Relaxed structures from a DFT study of Cu substituting for Al at the Σ5 (310)[001] symmetric tilt grain boundary in L12 Al3Sc

They can include metastable forms and reference structures, such as a clean host or a free molecule. Learned potentials proposed many of the starting structures, and made any amorphous part.

A periodic cell (Al131CuSc44), relaxed in r2SCAN with the first 24 atoms held:
176
Lattice="8.1732 0 0 4.0866 12.923 0 0 0 29.1493" pbc="T T T"
Al 3.065 8.679 0.652
Al 7.152 8.679 0.652
Al 3.065 2.18 0.864
Al 7.152 2.18 0.864
Al 1.022 0.281 1.239
Al 5.108 0.281 1.239
Al 5.108 6.674 1.205
Al 9.195 6.674 1.205
Al 3.065 4.714 1.862
Al 7.152 4.714 1.862
Sc 7.152 11.267 1.947
Sc 11.238 11.267 1.947
Al 3.065 8.885 27.265
Al 7.152 8.885 27.265
Al 3.065 2.257 27.366
Al 7.152 2.257 27.366
Sc 5.108 10.694 28.375
Sc 9.195 10.694 28.375
Al 7.152 12.734 28.604
Al 11.238 12.734 28.604
Sc 5.108 3.984 28.725
Sc 9.195 3.984 28.725
Al 3.065 6.12 28.768
Al 7.152 6.12 28.768
Al 5.108 9.31 2.435
Al 9.195 9.311 2.436
Al 1.022 2.918 2.506
Al 5.109 2.917 2.507
Sc 3.065 7.355 3.22
Sc 7.152 7.355 3.22
Al 3.065 0.918 3.26
Al 7.153 0.919 3.26
Al 5.108 5.426 3.856
Al 9.195 5.426 3.857
Al 5.108 11.905 3.855
Al 9.194 11.904 3.856
Sc 3.066 3.513 4.544
Sc 7.152 3.513 4.544
Al 7.151 9.945 4.493
Al 11.237 9.946 4.493
Al 1.022 1.559 5.163
Al 5.109 1.559 5.162
Al 5.108 8.01 5.154
Al 9.195 8.01 5.154
Al 3.064 6.076 5.821
Al 7.151 6.076 5.821
Sc 7.151 12.537 5.797
Sc 11.237 12.537 5.797
Al 5.108 10.59 6.446
Al 9.195 10.59 6.444
Al 5.108 4.143 6.479
Al 9.194 4.143 6.478
Al 3.065 2.193 7.121
Al 7.15 2.193 7.121
Sc 3.063 8.648 7.117
Sc 7.151 8.648 7.117
Al 1.02 0.259 7.745
Al 5.107 0.254 7.749
Al 5.107 6.712 7.754
Al 9.194 6.712 7.753
Sc 3.063 4.775 8.43
Sc 7.15 4.775 8.43
Al 7.152 11.233 8.383
Al 11.234 11.233 8.383
Al 1.02 2.833 9.078
Al 5.106 2.833 9.081
Al 5.106 9.279 9.059
Al 9.193 9.28 9.06
Sc 3.063 0.876 9.692
Sc 7.15 0.876 9.691
Al 3.062 7.347 9.756
Al 7.152 7.347 9.756
Al 5.106 11.882 10.317
Al 9.193 11.88 10.341
Al 5.106 5.452 10.373
Al 9.192 5.452 10.375
Sc 7.156 9.942 10.932
Sc 11.23 9.943 10.933
Al 3.063 3.423 11.024
Al 7.15 3.423 11.024
Al 1.021 1.498 11.665
Al 5.108 1.493 11.672
Al 5.106 8.046 11.765
Al 9.193 8.058 11.787
Al 7.157 12.455 12.336
Al 11.229 12.455 12.337
Sc 3.065 6.007 12.382
Sc 7.15 6.008 12.381
Al 5.108 4.014 12.693
Al 9.193 4.016 12.693
Al 5.107 10.652 12.795
Al 9.193 10.641 12.901
Sc 3.071 2.204 13.81
Sc 7.144 2.204 13.811
Al 1.02 0.17 14.041
Al 5.107 0.126 14.079
Al 5.109 6.808 14.2
Al 9.195 6.811 14.2
Sc 3.074 8.949 14.153
Sc 7.141 8.948 14.152
Al 5.109 4.258 15.223
Al 9.197 4.255 15.222
Al 5.107 10.737 15.44
Cu 9.193 10.789 15.535
Al 3.065 6.272 15.778
Al 7.153 6.271 15.778
Al 7.172 12.605 15.81
Al 11.218 12.605 15.809
Al 5.109 8.231 16.431
Al 9.197 8.292 16.38
Sc 1.021 1.661 16.512
Sc 5.107 1.673 16.513
Al 3.062 3.623 17
Al 7.154 3.623 16.999
Al 7.166 10.041 17.044
Al 11.221 10.041 17.044
Sc 5.109 5.588 17.782
Sc 9.195 5.594 17.776
Al 5.108 12.017 17.825
Al 9.193 12.008 17.788
Al 3.067 1.027 18.413
Al 7.149 1.027 18.413
Al 3.062 7.526 18.394
Al 7.154 7.527 18.394
Al 1.022 2.991 19.049
Al 5.109 2.99 19.054
Sc 5.107 9.427 19.1
Sc 9.194 9.424 19.096
Al 3.062 4.926 19.709
Al 7.154 4.926 19.71
Al 7.153 11.37 19.71
Al 11.234 11.37 19.71
Sc 5.109 0.39 20.349
Sc 1.022 0.394 20.357
Al 5.108 6.86 20.377
Al 9.194 6.859 20.375
Al 3.066 2.338 20.999
Al 7.149 2.338 20.999
Al 3.064 8.788 21.032
Al 7.152 8.789 21.031
Sc 5.108 4.28 21.672
Sc 9.195 4.277 21.672
Al 5.108 10.729 21.674
Al 9.195 10.729 21.673
Al 3.065 6.213 22.307
Al 7.152 6.213 22.308
Al 7.153 12.663 22.298
Al 11.237 12.663 22.298
Al 1.021 1.688 22.936
Al 5.108 1.687 22.934
Sc 5.109 8.147 22.988
Sc 9.195 8.147 22.988
Al 3.065 3.637 23.61
Al 7.152 3.637 23.61
Al 7.152 10.086 23.633
Al 11.239 10.085 23.634
Sc 5.109 12.037 24.242
Sc 9.195 12.037 24.244
Al 5.108 5.571 24.31
Al 9.195 5.571 24.311
Al 3.066 1.03 24.872
Al 7.152 1.03 24.872
Al 3.066 7.465 24.933
Al 7.153 7.465 24.933
Sc 1.022 2.97 25.482
Sc 5.108 2.97 25.481
Al 5.108 9.489 25.585
Al 9.195 9.489 25.586
Al 7.151 11.405 26.223
Al 11.238 11.405 26.223
Al 3.065 4.864 26.335
Al 7.152 4.864 26.336
Al 1.021 0.447 26.893
Al 5.108 0.448 26.893
Sc 5.108 6.901 26.939
Sc 9.195 6.901 26.939

A periodic cell (Al131CuSc44), relaxed in r2SCAN with the first 24 atoms held:
176
Lattice="8.1732 0 0 4.0866 12.923 0 0 0 29.1493" pbc="T T T"
Al 3.065 8.679 0.652
Al 7.152 8.679 0.652
Al 3.065 2.18 0.864
Al 7.152 2.18 0.864
Al 1.022 0.281 1.239
Al 5.108 0.281 1.239
Al 5.108 6.674 1.205
Al 9.195 6.674 1.205
Al 3.065 4.714 1.862
Al 7.152 4.714 1.862
Sc 7.152 11.267 1.947
Sc 11.238 11.267 1.947
Al 3.065 8.885 27.265
Al 7.152 8.885 27.265
Al 3.065 2.257 27.366
Al 7.152 2.257 27.366
Sc 5.108 10.694 28.375
Sc 9.195 10.694 28.375
Al 7.152 12.734 28.604
Al 11.238 12.734 28.604
Sc 5.108 3.984 28.725
Sc 9.195 3.984 28.725
Al 3.065 6.12 28.768
Al 7.152 6.12 28.768
Al 5.108 9.309 2.436
Al 9.195 9.309 2.437
Al 1.022 2.917 2.506
Al 5.109 2.917 2.506
Sc 3.065 7.353 3.222
Sc 7.152 7.353 3.222
Al 3.066 0.917 3.259
Al 7.152 0.917 3.259
Al 5.108 5.425 3.857
Al 9.195 5.425 3.859
Al 5.107 11.9 3.856
Al 9.194 11.9 3.856
Sc 3.066 3.512 4.541
Sc 7.152 3.512 4.541
Al 7.151 9.941 4.497
Al 11.238 9.941 4.497
Al 1.022 1.556 5.158
Al 5.109 1.556 5.159
Al 5.108 8.006 5.159
Al 9.195 8.006 5.16
Al 3.065 6.073 5.824
Al 7.15 6.073 5.824
Sc 7.15 12.533 5.795
Sc 11.238 12.532 5.795
Al 5.108 10.583 6.446
Al 9.195 10.582 6.449
Al 5.108 4.142 6.477
Al 9.195 4.141 6.477
Al 3.064 2.192 7.114
Al 7.151 2.192 7.114
Sc 3.064 8.639 7.128
Sc 7.15 8.639 7.128
Al 1.02 0.253 7.739
Al 5.107 0.254 7.737
Al 5.107 6.706 7.765
Al 9.194 6.702 7.761
Sc 3.065 4.771 8.431
Sc 7.148 4.772 8.431
Al 7.151 11.225 8.38
Al 11.236 11.225 8.38
Al 1.02 2.834 9.075
Al 5.106 2.832 9.07
Al 5.107 9.267 9.068
Al 9.193 9.267 9.07
Sc 3.064 0.874 9.676
Sc 7.149 0.874 9.676
Al 3.049 7.332 9.786
Al 7.163 7.333 9.786
Al 5.106 11.876 10.308
Al 9.193 11.878 10.309
Al 5.105 5.46 10.396
Al 9.192 5.45 10.385
Sc 7.153 9.935 10.931
Sc 11.233 9.934 10.931
Al 3.068 3.422 11.015
Al 7.145 3.422 11.015
Al 1.021 1.49 11.646
Al 5.107 1.499 11.652
Al 5.106 8.029 11.785
Al 9.193 8.018 11.902
Al 7.148 12.462 12.326
Al 11.237 12.462 12.327
Sc 3.034 5.994 12.442
Sc 7.18 5.993 12.441
Al 5.107 4.016 12.684
Al 9.194 3.988 12.665
Al 5.106 10.65 12.799
Al 9.192 10.665 12.795
Sc 3.067 2.215 13.796
Sc 7.146 2.215 13.796
Al 1.02 0.181 14.031
Al 5.107 0.181 14.035
Sc 3.045 8.931 14.141
Sc 7.171 8.929 14.141
Al 5.108 6.81 14.212
Cu 9.195 6.782 14.321
Al 5.109 4.267 15.202
Al 9.196 4.326 15.164
Al 5.107 10.736 15.441
Al 9.193 10.735 15.441
Al 3.026 6.269 15.72
Al 7.191 6.269 15.721
Al 7.151 12.66 15.817
Al 11.239 12.66 15.818
Al 5.11 8.221 16.437
Al 9.196 8.208 16.38
Sc 1.021 1.693 16.494
Sc 5.108 1.686 16.509
Al 3.057 3.649 16.971
Al 7.159 3.65 16.971
Al 7.154 10.02 17.067
Al 11.233 10.02 17.067
Sc 5.108 5.591 17.762
Sc 9.195 5.59 17.773
Al 5.108 12.034 17.817
Al 9.194 12.03 17.817
Al 3.063 1.044 18.411
Al 7.155 1.044 18.411
Al 3.062 7.513 18.392
Al 7.155 7.513 18.392
Al 1.022 3 19.046
Al 5.109 3.003 19.047
Sc 5.107 9.432 19.102
Sc 9.194 9.428 19.094
Al 3.065 4.93 19.703
Al 7.151 4.93 19.704
Al 7.152 11.38 19.717
Al 11.237 11.38 19.717
Sc 1.022 0.4 20.352
Sc 5.109 0.403 20.351
Al 5.108 6.858 20.37
Al 9.195 6.859 20.373
Al 3.064 2.346 20.998
Al 7.152 2.346 20.998
Al 3.064 8.791 21.03
Al 7.153 8.792 21.03
Sc 5.108 4.284 21.671
Sc 9.195 4.283 21.672
Al 5.108 10.736 21.673
Al 9.195 10.735 21.67
Al 3.065 6.217 22.306
Al 7.152 6.216 22.306
Al 7.152 12.67 22.298
Al 11.238 12.67 22.298
Al 1.022 1.693 22.936
Al 5.108 1.693 22.936
Sc 5.109 8.151 22.983
Sc 9.196 8.152 22.986
Al 3.065 3.642 23.61
Al 7.152 3.642 23.611
Al 7.153 10.089 23.632
Al 11.239 10.089 23.632
Sc 5.109 12.041 24.243
Sc 9.196 12.041 24.242
Al 5.108 5.574 24.309
Al 9.195 5.574 24.309
Al 3.066 1.033 24.872
Al 7.153 1.033 24.872
Al 3.067 7.468 24.931
Al 7.153 7.468 24.931
Sc 1.022 2.972 25.482
Sc 5.108 2.972 25.482
Al 5.108 9.49 25.584
Al 9.195 9.49 25.585
Al 7.151 11.406 26.222
Al 11.238 11.406 26.222
Al 3.065 4.865 26.335
Al 7.152 4.865 26.336
Al 1.021 0.449 26.893
Al 5.108 0.449 26.893
Sc 5.108 6.902 26.937
Sc 9.195 6.902 26.938

A periodic cell (Al131CuSc44), relaxed in r2SCAN with the first 24 atoms held:
176
Lattice="8.1732 0 0 4.0866 12.923 0 0 0 29.1493" pbc="T T T"
Al 3.065 8.679 0.652
Al 7.152 8.679 0.652
Al 3.065 2.18 0.864
Al 7.152 2.18 0.864
Al 1.022 0.281 1.239
Al 5.108 0.281 1.239
Al 5.108 6.674 1.205
Al 9.195 6.674 1.205
Al 3.065 4.714 1.862
Al 7.152 4.714 1.862
Sc 7.152 11.267 1.947
Sc 11.238 11.267 1.947
Al 3.065 8.885 27.265
Al 7.152 8.885 27.265
Al 3.065 2.257 27.366
Al 7.152 2.257 27.366
Sc 5.108 10.694 28.375
Sc 9.195 10.694 28.375
Al 7.152 12.734 28.604
Al 11.238 12.734 28.604
Sc 5.108 3.984 28.725
Sc 9.195 3.984 28.725
Al 3.065 6.12 28.768
Al 7.152 6.12 28.768
Al 5.108 9.31 2.435
Al 9.195 9.31 2.435
Al 1.022 2.917 2.507
Al 5.109 2.917 2.507
Sc 3.065 7.353 3.221
Sc 7.152 7.353 3.221
Al 3.066 0.919 3.26
Al 7.151 0.919 3.26
Al 5.109 5.425 3.858
Al 9.195 5.424 3.858
Al 5.108 11.904 3.855
Al 9.194 11.905 3.855
Sc 3.066 3.512 4.546
Sc 7.153 3.512 4.546
Al 7.15 9.945 4.492
Al 11.238 9.945 4.492
Al 1.022 1.559 5.164
Al 5.109 1.559 5.166
Al 5.109 8.008 5.153
Al 9.195 8.008 5.153
Al 3.064 6.073 5.824
Al 7.152 6.072 5.824
Sc 7.151 12.537 5.795
Sc 11.237 12.538 5.795
Al 5.108 10.59 6.442
Al 9.195 10.591 6.441
Al 5.108 4.139 6.483
Al 9.195 4.138 6.484
Al 3.065 2.191 7.126
Al 7.152 2.191 7.126
Sc 3.064 8.647 7.114
Sc 7.151 8.647 7.114
Al 1.021 0.261 7.747
Al 5.107 0.26 7.748
Al 5.108 6.71 7.755
Al 9.195 6.709 7.754
Sc 3.063 4.769 8.436
Sc 7.151 4.769 8.437
Al 7.151 11.237 8.377
Al 11.236 11.237 8.377
Al 5.107 9.281 9.048
Al 9.194 9.283 9.049
Al 1.02 2.822 9.094
Al 5.107 2.827 9.084
Sc 3.06 0.871 9.704
Sc 7.154 0.871 9.704
Al 3.066 7.346 9.755
Al 7.149 7.346 9.755
Al 5.107 11.881 10.307
Al 9.193 11.892 10.327
Al 5.106 5.447 10.378
Al 9.193 5.453 10.377
Sc 7.154 9.949 10.913
Sc 11.233 9.949 10.913
Al 3.061 3.412 11.036
Al 7.153 3.412 11.036
Al 5.108 1.5 11.67
Al 1.022 1.429 11.755
Al 5.107 8.059 11.77
Al 9.193 8.051 11.766
Sc 3.061 6.006 12.383
Sc 7.154 6.006 12.383
Al 7.099 12.452 12.405
Al 11.288 12.452 12.405
Al 5.107 4.017 12.695
Al 9.195 4 12.691
Al 5.106 10.661 12.777
Al 9.194 10.668 12.789
Sc 3.053 2.216 13.82
Sc 7.161 2.216 13.819
Cu 1.022 0.101 14.035
Al 5.107 0.2 14.018
Sc 3.069 8.959 14.147
Sc 7.146 8.961 14.146
Al 5.109 6.815 14.194
Al 9.195 6.823 14.195
Al 5.11 4.263 15.22
Al 9.197 4.276 15.216
Al 5.107 10.813 15.4
Al 9.194 10.773 15.436
Al 7.098 12.677 15.701
Al 11.294 12.678 15.7
Al 3.067 6.267 15.774
Al 7.152 6.267 15.775
Al 5.11 8.25 16.419
Al 9.197 8.237 16.425
Sc 1.022 1.684 16.49
Sc 5.109 1.663 16.499
Al 3.066 3.625 16.995
Al 7.152 3.626 16.996
Al 7.14 10.041 17.06
Al 11.248 10.041 17.06
Sc 5.109 5.588 17.782
Sc 9.196 5.591 17.783
Al 5.107 12.027 17.82
Al 9.195 12.025 17.812
Al 3.06 1.028 18.4
Al 7.158 1.028 18.4
Al 3.067 7.518 18.41
Al 7.15 7.519 18.409
Al 1.023 2.987 19.043
Al 5.109 2.989 19.046
Sc 5.107 9.425 19.106
Sc 9.194 9.431 19.093
Al 3.065 4.924 19.711
Al 7.151 4.924 19.711
Al 7.148 11.375 19.718
Al 11.24 11.375 19.719
Sc 5.109 0.394 20.345
Sc 1.023 0.394 20.354
Al 5.108 6.857 20.379
Al 9.195 6.859 20.378
Al 3.064 2.338 20.995
Al 7.151 2.338 20.995
Al 3.064 8.789 21.035
Al 7.152 8.789 21.035
Sc 5.108 4.279 21.672
Sc 9.195 4.278 21.67
Al 5.108 10.732 21.677
Al 9.195 10.732 21.673
Al 3.065 6.213 22.309
Al 7.152 6.213 22.308
Al 7.153 12.665 22.298
Al 11.238 12.665 22.298
Al 1.022 1.688 22.935
Al 5.108 1.688 22.934
Sc 5.109 8.148 22.989
Sc 9.195 8.148 22.989
Al 3.065 3.637 23.61
Al 7.152 3.637 23.609
Al 7.152 10.086 23.636
Al 11.239 10.086 23.636
Sc 5.108 12.038 24.244
Sc 9.195 12.037 24.243
Al 5.108 5.571 24.31
Al 9.195 5.571 24.31
Al 3.066 1.031 24.872
Al 7.152 1.03 24.872
Al 3.067 7.465 24.933
Al 7.153 7.465 24.933
Sc 1.022 2.97 25.48
Sc 5.108 2.97 25.481
Al 5.108 9.489 25.586
Al 9.195 9.489 25.586
Al 7.151 11.405 26.223
Al 11.238 11.405 26.223
Al 3.065 4.863 26.336
Al 7.152 4.864 26.335
Al 1.021 0.447 26.893
Al 5.108 0.448 26.893
Sc 5.108 6.9 26.938
Sc 9.195 6.901 26.939

A periodic cell (Al131CuSc44), relaxed in r2SCAN with the first 24 atoms held:
176
Lattice="8.1732 0 0 4.0866 12.923 0 0 0 29.1493" pbc="T T T"
Al 3.065 8.679 0.652
Al 7.152 8.679 0.652
Al 3.065 2.18 0.864
Al 7.152 2.18 0.864
Al 1.022 0.281 1.239
Al 5.108 0.281 1.239
Al 5.108 6.674 1.205
Al 9.195 6.674 1.205
Al 3.065 4.714 1.862
Al 7.152 4.714 1.862
Sc 7.152 11.267 1.947
Sc 11.238 11.267 1.947
Al 3.065 8.885 27.265
Al 7.152 8.885 27.265
Al 3.065 2.257 27.366
Al 7.152 2.257 27.366
Sc 5.108 10.694 28.375
Sc 9.195 10.694 28.375
Al 7.152 12.734 28.604
Al 11.238 12.734 28.604
Sc 5.108 3.984 28.725
Sc 9.195 3.984 28.725
Al 3.065 6.12 28.768
Al 7.152 6.12 28.768
Al 5.108 9.31 2.436
Al 9.195 9.31 2.436
Al 1.022 2.918 2.505
Al 5.109 2.919 2.504
Sc 3.065 7.354 3.222
Sc 7.152 7.354 3.221
Al 3.064 0.918 3.258
Al 7.153 0.918 3.258
Al 5.108 5.428 3.858
Al 9.195 5.427 3.857
Al 5.108 11.903 3.854
Al 9.194 11.903 3.853
Sc 3.067 3.515 4.54
Sc 7.151 3.515 4.54
Al 7.152 9.943 4.495
Al 11.236 9.943 4.495
Al 1.022 1.56 5.159
Al 5.109 1.56 5.156
Al 5.109 8.008 5.158
Al 9.195 8.007 5.16
Al 3.064 6.075 5.826
Al 7.152 6.075 5.826
Sc 7.151 12.537 5.791
Sc 11.236 12.537 5.792
Al 5.108 10.588 6.443
Al 9.195 10.588 6.444
Al 5.108 4.144 6.481
Al 9.195 4.145 6.475
Al 3.067 2.197 7.112
Al 7.148 2.197 7.112
Sc 3.064 8.643 7.126
Sc 7.15 8.643 7.126
Al 1.02 0.261 7.734
Al 5.107 0.264 7.739
Al 5.107 6.709 7.765
Al 9.194 6.706 7.776
Sc 3.063 4.773 8.43
Sc 7.15 4.773 8.431
Al 7.147 11.237 8.377
Al 11.24 11.237 8.377
Al 1.02 2.83 9.046
Al 5.106 2.848 9.102
Al 5.106 9.278 9.062
Al 9.193 9.281 9.057
Sc 3.061 0.887 9.677
Sc 7.152 0.887 9.677
Al 3.053 7.333 9.777
Al 7.162 7.333 9.778
Al 5.106 11.906 10.32
Al 9.193 11.892 10.308
Al 9.193 5.407 10.431
Al 5.106 5.453 10.39
Sc 7.149 9.949 10.92
Sc 11.236 9.949 10.92
Al 3.005 3.436 11.055
Al 7.208 3.435 11.056
Al 5.107 1.511 11.649
Al 1.021 1.573 11.67
Al 5.106 8.042 11.774
Al 9.193 8.035 11.771
Al 7.147 12.479 12.322
Al 11.239 12.479 12.322
Sc 3.052 5.982 12.429
Sc 7.163 5.981 12.429
Cu 9.194 3.997 12.588
Al 5.107 4.004 12.666
Al 5.106 10.662 12.793
Al 9.193 10.662 12.792
Sc 3.06 2.227 13.808
Sc 7.153 2.227 13.807
Al 1.02 0.19 14.022
Al 5.107 0.19 14.03
Al 5.108 6.825 14.202
Al 9.195 6.836 14.21
Sc 3.066 8.949 14.152
Sc 7.147 8.95 14.151
Al 9.193 4.267 15.034
Al 5.11 4.271 15.191
Al 5.106 10.745 15.441
Al 9.193 10.747 15.439
Al 3.063 6.252 15.767
Al 7.154 6.252 15.768
Al 7.151 12.663 15.813
Al 11.24 12.664 15.813
Al 5.11 8.221 16.442
Al 9.195 8.228 16.445
Sc 1.021 1.695 16.489
Sc 5.108 1.688 16.504
Al 3.049 3.643 16.948
Al 7.167 3.644 16.949
Al 7.15 10.025 17.077
Al 11.236 10.025 17.076
Sc 5.108 5.579 17.781
Sc 9.195 5.579 17.764
Al 5.107 12.03 17.817
Al 9.194 12.027 17.819
Al 3.063 1.04 18.41
Al 7.155 1.04 18.409
Al 3.063 7.506 18.417
Al 7.153 7.506 18.418
Al 1.022 2.995 19.04
Al 5.109 2.994 19.045
Sc 5.107 9.423 19.104
Sc 9.194 9.425 19.107
Al 3.062 4.922 19.706
Al 7.154 4.922 19.707
Al 7.15 11.378 19.718
Al 11.237 11.377 19.718
Sc 1.022 0.397 20.353
Sc 5.109 0.397 20.352
Al 5.108 6.853 20.38
Al 9.194 6.851 20.375
Al 3.064 2.34 20.998
Al 7.151 2.34 20.998
Al 3.064 8.786 21.038
Al 7.152 8.786 21.038
Sc 5.108 4.278 21.671
Sc 9.195 4.277 21.672
Al 5.108 10.733 21.676
Al 9.195 10.733 21.677
Al 3.065 6.212 22.308
Al 7.152 6.212 22.308
Al 7.152 12.667 22.3
Al 11.238 12.667 22.3
Al 1.022 1.69 22.937
Al 5.108 1.689 22.937
Sc 5.109 8.148 22.989
Sc 9.195 8.147 22.989
Al 3.065 3.638 23.611
Al 7.152 3.638 23.611
Al 7.152 10.086 23.636
Al 11.239 10.086 23.636
Sc 5.109 12.039 24.245
Sc 9.195 12.039 24.244
Al 5.108 5.571 24.31
Al 9.195 5.571 24.31
Al 3.066 1.031 24.872
Al 7.152 1.031 24.872
Al 3.067 7.465 24.933
Al 7.153 7.465 24.933
Sc 1.022 2.97 25.482
Sc 5.108 2.971 25.482
Al 5.108 9.489 25.586
Al 9.195 9.489 25.586
Al 7.151 11.405 26.223
Al 11.237 11.405 26.223
Al 3.065 4.864 26.336
Al 7.152 4.864 26.337
Al 1.021 0.448 26.894
Al 5.108 0.448 26.894
Sc 5.108 6.901 26.938
Sc 9.195 6.901 26.938

A periodic cell (Al131CuSc44), relaxed in r2SCAN with the first 24 atoms held:
176
Lattice="8.1732 0 0 4.0866 12.923 0 0 0 29.1493" pbc="T T T"
Al 3.065 8.679 0.652
Al 7.152 8.679 0.652
Al 3.065 2.18 0.864
Al 7.152 2.18 0.864
Al 1.022 0.281 1.239
Al 5.108 0.281 1.239
Al 5.108 6.674 1.205
Al 9.195 6.674 1.205
Al 3.065 4.714 1.862
Al 7.152 4.714 1.862
Sc 7.152 11.267 1.947
Sc 11.238 11.267 1.947
Al 3.065 8.885 27.265
Al 7.152 8.885 27.265
Al 3.065 2.257 27.366
Al 7.152 2.257 27.366
Sc 5.108 10.694 28.375
Sc 9.195 10.694 28.375
Al 7.152 12.734 28.604
Al 11.238 12.734 28.604
Sc 5.108 3.984 28.725
Sc 9.195 3.984 28.725
Al 3.065 6.12 28.768
Al 7.152 6.12 28.768
Al 5.108 9.31 2.434
Al 9.195 9.31 2.435
Al 1.022 2.916 2.506
Al 5.109 2.917 2.506
Sc 3.065 7.354 3.22
Sc 7.152 7.353 3.22
Al 3.066 0.918 3.259
Al 7.152 0.917 3.259
Al 5.108 5.425 3.856
Al 9.195 5.425 3.856
Al 5.108 11.903 3.855
Al 9.194 11.903 3.855
Sc 3.066 3.512 4.543
Sc 7.152 3.512 4.543
Al 7.151 9.944 4.492
Al 11.237 9.944 4.493
Al 1.022 1.557 5.161
Al 5.108 1.557 5.161
Al 5.108 8.008 5.154
Al 9.195 8.008 5.154
Al 3.064 6.073 5.821
Al 7.151 6.073 5.821
Sc 7.151 12.535 5.795
Sc 11.237 12.535 5.795
Al 5.108 10.588 6.443
Al 9.194 10.588 6.443
Al 5.108 4.141 6.478
Al 9.195 4.141 6.478
Al 3.064 2.191 7.12
Al 7.151 2.191 7.119
Sc 3.064 8.645 7.116
Sc 7.15 8.645 7.116
Al 1.021 0.254 7.744
Al 5.106 0.254 7.744
Al 5.107 6.708 7.753
Al 9.194 6.708 7.753
Sc 3.063 4.77 8.431
Sc 7.15 4.77 8.43
Al 7.15 11.23 8.38
Al 11.237 11.231 8.379
Al 1.02 2.829 9.079
Al 5.106 2.829 9.079
Al 5.107 9.276 9.056
Al 9.192 9.275 9.056
Sc 3.063 0.872 9.694
Sc 7.15 0.874 9.687
Al 3.063 7.34 9.753
Al 7.15 7.341 9.755
Al 5.106 11.878 10.318
Al 9.193 11.878 10.318
Al 5.107 5.447 10.374
Al 9.191 5.447 10.375
Sc 7.149 9.938 10.929
Sc 11.236 9.937 10.923
Al 3.063 3.418 11.027
Al 7.15 3.419 11.025
Al 1.019 1.494 11.668
Al 5.109 1.494 11.668
Al 5.107 8.04 11.774
Al 9.192 8.04 11.775
Al 7.149 12.447 12.347
Al 11.236 12.457 12.331
Sc 3.064 5.999 12.38
Sc 7.151 6.002 12.383
Al 5.108 4.012 12.697
Al 9.194 4.012 12.697
Al 5.101 10.641 12.818
Al 9.198 10.641 12.818
Sc 3.063 2.196 13.813
Sc 7.15 2.209 13.814
Al 1.008 0.157 14.058
Al 5.118 0.157 14.058
Sc 3.065 8.892 14.127
Al 5.112 6.795 14.211
Al 9.192 6.796 14.212
Sc 7.151 8.938 14.165
Al 5.116 4.239 15.229
Al 9.189 4.239 15.23
Al 5.035 10.696 15.493
Al 9.265 10.697 15.493
Al 3.066 6.216 15.77
Al 7.153 6.266 15.797
Al 7.152 12.611 15.835
Al 11.237 12.619 15.879
Al 5.03 8.225 16.448
Al 9.278 8.225 16.449
Sc 1.024 1.658 16.526
Sc 5.104 1.659 16.526
Al 3.065 3.614 17.01
Al 7.152 3.615 17.01
Cu 11.236 10.102 17.001
Al 7.15 9.999 17.063
Sc 5.106 5.584 17.785
Sc 9.198 5.584 17.786
Al 5.079 12.005 17.834
Al 9.221 12.006 17.834
Al 3.065 7.574 18.349
Al 3.065 1.023 18.429
Al 7.151 1.047 18.437
Al 7.151 7.514 18.41
Al 1.024 2.988 19.062
Al 5.107 2.988 19.062
Sc 5.114 9.426 19.097
Sc 9.187 9.426 19.096
Al 3.064 4.933 19.712
Al 7.151 4.921 19.716
Al 7.151 11.366 19.722
Al 11.237 11.354 19.667
Sc 1.022 0.391 20.362
Sc 5.109 0.391 20.362
Al 5.107 6.863 20.376
Al 9.196 6.863 20.376
Al 3.064 2.34 21.004
Al 7.151 2.34 21.009
Al 3.065 8.789 21.021
Al 7.151 8.791 21.033
Sc 5.106 4.282 21.676
Sc 9.197 4.283 21.677
Al 5.104 10.726 21.671
Al 9.198 10.726 21.671
Al 3.065 6.216 22.313
Al 7.152 6.215 22.308
Al 7.152 12.661 22.302
Al 11.239 12.659 22.295
Al 1.022 1.69 22.939
Al 5.107 1.69 22.939
Sc 5.107 8.148 22.988
Sc 9.196 8.148 22.988
Al 3.066 3.639 23.614
Al 7.151 3.64 23.613
Al 7.152 10.086 23.633
Al 11.239 10.084 23.633
Sc 5.107 12.037 24.242
Sc 9.197 12.037 24.242
Al 5.108 5.572 24.313
Al 9.195 5.572 24.314
Al 3.066 1.029 24.874
Al 7.153 1.03 24.872
Al 3.066 7.465 24.934
Al 7.153 7.466 24.933
Sc 1.022 2.97 25.483
Sc 5.108 2.97 25.483
Al 5.108 9.489 25.585
Al 9.195 9.489 25.585
Al 7.151 11.405 26.222
Al 11.238 11.405 26.222
Al 3.065 4.865 26.336
Al 7.152 4.864 26.338
Al 1.021 0.447 26.893
Al 5.108 0.447 26.893
Sc 5.109 6.902 26.941
Sc 9.194 6.902 26.94
